Relaxed surfaces of ZnZr8N4 (I4/m)

Miller indices refer to the conventional cell with roughly a = 11.4 Å, c = 3.3 Å. A slab's termination, or an adsorbate's site, needn't be the most stable one. Unless it was free, the lattice is the bulk crystal's, which may come from another functional.

A (310) slab (12 N, 3 Zn and 24 Zr atoms), relaxed in r2SCAN:
39
Lattice="3.2929 0 0 1.6464 17.8877 0 0 0 25.9927" pbc="T T F"
Zr 1.646 14.019 7.645
Zr 3.293 11.563 8.462
Zr 1.646 5.742 8.845
N 3.293 7.139 8.778
Zr 1.646 8.816 9.109
N 3.293 13.678 9.118
Zr 3.293 15.894 9.484
Zn 3.293 3.394 9.847
N 1.646 17.42 9.815
N 1.646 11.032 9.858
Zr 1.646 0.959 10.242
Zr 1.646 13.284 10.603
Zr 3.293 7.165 11.111
Zr 3.293 10.564 11.364
Zr 1.646 4.57 11.91
Zr 1.646 16.733 12.1
N 1.646 0.381 12.353
N 1.646 6.681 12.643
Zr 3.293 1.948 12.702
Zn 3.293 14.31 12.996
Zr 1.646 8.785 13.291
N 3.293 4.051 13.35
N 3.293 10.351 13.639
Zr 1.646 11.887 13.893
Zr 3.293 6.163 14.083
Zr 1.646 0.169 14.628
Zr 1.646 3.568 14.882
Zr 1.646 15.336 15.39
Zr 3.293 9.773 15.751
Zn 1.646 7.339 16.146
N 1.646 17.589 16.135
N 1.646 11.201 16.177
Zr 3.293 12.726 16.509
Zr 3.293 1.917 16.884
N 3.293 14.943 16.875
Zr 3.293 4.99 17.147
N 1.646 3.593 17.214
Zr 3.293 17.057 17.531
Zr 1.646 14.602 18.348

A (110) slab (16 N, 4 Zn and 32 Zr atoms), relaxed in r2SCAN:
52
Lattice="3.2929 0 0 0 15.9993 0 0 0 30.9993" pbc="T T F"
Zn 0 15.768 7.844
Zr 1.646 2.202 7.984
Zr 0 10.205 8.068
N 1.646 11.486 8.527
N 0 3.487 8.551
Zr 1.646 4.808 9.545
Zr 0 12.885 9.477
Zr 0 7.659 10.195
Zr 1.646 15.624 10.179
Zr 0 2.35 10.627
Zr 1.646 10.384 10.636
N 1.646 6.491 11.111
N 0 14.476 11.185
N 1.646 1.173 11.801
N 0 9.191 11.78
Zr 1.646 13.336 12.247
Zr 0 5.369 12.258
Zr 0 0.083 12.877
Zr 1.646 8.082 12.868
Zr 1.646 2.854 13.233
Zr 0 10.836 13.229
N 0 4.142 14.174
N 1.646 12.136 14.187
Zr 1.646 5.361 15.083
Zr 0 13.35 15.089
Zn 0 8.009 15.489
Zn 1.646 15.99 15.51
Zr 0 2.638 15.917
Zr 1.646 10.649 15.91
N 1.646 3.857 16.825
N 0 11.863 16.812
Zr 0 5.146 17.767
Zr 1.646 13.163 17.77
Zr 1.646 7.917 18.123
Zr 0 15.917 18.131
Zr 1.646 2.63 18.742
Zr 0 10.663 18.752
N 0 6.826 19.198
N 1.646 14.808 19.219
N 1.646 9.523 19.814
N 0 1.509 19.888
Zr 1.646 5.65 20.372
Zr 0 13.615 20.363
Zr 1.646 0.34 20.804
Zr 0 8.375 20.82
Zr 0 3.192 21.454
Zr 1.646 11.114 21.522
N 1.646 4.513 22.448
N 0 12.513 22.472
Zr 1.646 13.793 22.931
Zr 0 5.797 23.015
Zn 1.646 8.23 23.155

A (100) slab (16 N, 4 Zn and 32 Zr atoms), relaxed in r2SCAN:
52
Lattice="3.2929 0 0 0 22.6264 0 0 0 26.3132" pbc="T T F"
Zr 0 3.772 8.026
Zr 0 15.138 7.959
Zn 0 0.245 8.059
Zr 1.646 17.55 9.039
N 0 19.155 9.001
Zr 1.646 6.24 9.139
N 0 7.851 9.127
Zr 1.646 20.62 9.114
Zr 1.646 9.289 9.339
N 1.646 15.294 9.414
N 1.646 4.024 9.511
Zr 1.646 13.005 9.608
Zr 1.646 1.798 9.75
Zr 0 15.455 10.964
Zr 0 4.175 11.073
N 0 13.139 11.074
N 0 1.863 11.243
N 1.646 20.581 11.305
Zr 0 10.876 11.43
Zr 0 19.006 11.36
Zr 0 22.209 11.356
Zr 0 7.625 11.518
N 1.646 9.209 11.47
Zr 1.646 13.276 12.662
Zr 1.646 1.92 12.794
Zn 1.646 16.997 13.072
Zn 1.646 5.629 13.242
Zr 1.646 20.706 13.519
Zr 1.646 9.351 13.651
N 1.646 13.418 14.843
Zr 0 15.001 14.795
Zr 0 11.75 14.883
Zr 0 0.417 14.958
N 1.646 2.045 15.009
Zr 0 3.621 14.953
N 0 20.764 15.07
N 0 9.487 15.24
Zr 0 18.451 15.24
Zr 0 7.171 15.349
Zr 1.646 20.828 16.564
Zr 1.646 9.621 16.706
N 1.646 18.602 16.802
N 1.646 7.332 16.899
Zr 1.646 13.337 16.974
Zr 1.646 2.006 17.199
N 0 14.776 17.186
Zr 1.646 16.387 17.175
N 0 3.471 17.312
Zr 1.646 5.077 17.274
Zr 0 18.855 18.288
Zn 0 22.381 18.254
Zr 0 7.488 18.354

A (210) slab (20 N, 5 Zn and 40 Zr atoms), relaxed in r2SCAN with the first 26 atoms held:
65
Lattice="3.2929 0 0 0 25.297 0 0 0 28.7378" pbc="T T F"
N 1.646 22.729 12.031
Zr 0 2.137 12.405
Zr 0 10.167 12.559
Zr 0 18.407 12.711
N 1.646 3.603 13.066
Zn 1.646 7.589 13.104
N 1.646 11.575 13.143
Zr 1.646 24.752 13.056
Zr 1.646 15.723 13.152
Zr 0 22.069 13.497
Zr 0 5.011 13.649
Zr 0 13.041 13.803
N 1.646 17.746 14.177
N 0 15.14 14.561
Zr 1.646 19.845 14.935
Zr 1.646 2.578 15.089
Zr 1.646 10.818 15.241
Zn 0 0 15.634
Zr 0 17.163 15.586
N 0 21.311 15.595
N 0 3.986 15.672
Zr 0 8.134 15.682
Zr 1.646 14.479 16.027
Zr 1.646 22.719 16.178
Zr 1.646 5.452 16.333
N 0 10.157 16.707
Zr 0 8.251 7.744
Zr 0 25.192 7.699
N 1.646 1.297 7.881
Zr 1.646 5.694 8.199
Zn 1.646 22.866 8.419
Zr 0 2.843 8.486
N 1.646 7.695 9.153
N 0 4.962 9.497
Zr 1.646 9.842 9.84
Zr 1.646 0.801 10.166
Zr 1.646 17.565 10.241
N 0 11.287 10.46
N 0 18.974 10.459
Zr 0 7.081 10.562
Zr 0 23.386 10.688
Zr 1.646 4.265 10.896
Zn 0 15.131 10.912
Zr 1.646 20.57 11.037
Zr 1.646 12.59 11.171
N 0 0.082 11.645
N 1.646 7.5 17.093
Zr 0 12.345 17.625
Zr 0 20.293 17.564
Zr 0 3.317 17.837
Zn 1.646 17.75 17.827
Zr 1.646 9.472 18.03
Zr 1.646 0.5 18.172
N 1.646 13.912 18.274
N 1.646 21.594 18.278
Zr 0 15.316 18.499
Zr 0 6.774 18.565
Zr 0 23.035 18.902
N 1.646 2.617 19.24
N 0 25.18 19.584
Zr 1.646 4.722 20.262
Zr 0 1.885 20.535
N 0 6.3 20.865
Zr 1.646 7.661 20.95
Zr 1.646 24.628 20.996
